Relaxed crystal structures

Ta3O2 (Aem2), relaxed in r2SCAN:
{"group": "Aem2", "cell": {"a": 6.851, "b": 15.522, "c": 5.344}, "sites": [["Ta", "4c", 0.0099, 0.25, 0], ["Ta", "4c", 0.3524, 0.25, 0.2763], ["Ta", "8d", 0.1145, 0.0933, 0.2587], ["Ta", "8d", 0.2925, 0.1519, 0.7397], ["O", "8d", 0.1661, 0.0381, 0.8888], ["O", "8d", 0.408, 0.1176, 0.3619]]}

Ta3O2 (P4/mmm), relaxed in r2SCAN:
{"group": "P4/mmm", "cell": {"a": 4.132, "c": 4.228}, "sites": [["Ta", "1c", 0.5, 0.5, 0], ["Ta", "2e", 0, 0.5, 0.5], ["O", "2f", 0, 0.5, 0]]}
